Relaxed structures from a DFT study of gaseous RuI2; name: ruthenium diiodide

They can include metastable forms and fragments. An ion may have rearranged or come apart. Learned potentials proposed many of the starting structures.

The neutral form of RuI2 (2 I and 1 Ru atoms, quintet), relaxed in ωB97X-D3(BJ):
3
pbc="F F F"
Ru 0 0 0
I -2.137 0.517 1.265
I 2.137 -0.517 -1.265

The cation of RuI2 (2 I and 1 Ru atoms, charge +1, sextet), relaxed in ωB97X-D3(BJ):
3
pbc="F F F"
Ru 0.039 -0.686 0.344
I -1.845 0.79 0.925
I 1.807 -0.104 -1.269

The anion of RuI2 (2 I and 1 Ru atoms, charge -1, quartet), relaxed in ωB97X-D3(BJ):
3
pbc="F F F"
Ru 0 -0.001 0
I 2.226 1.052 -0.845
I -2.226 -1.052 0.845
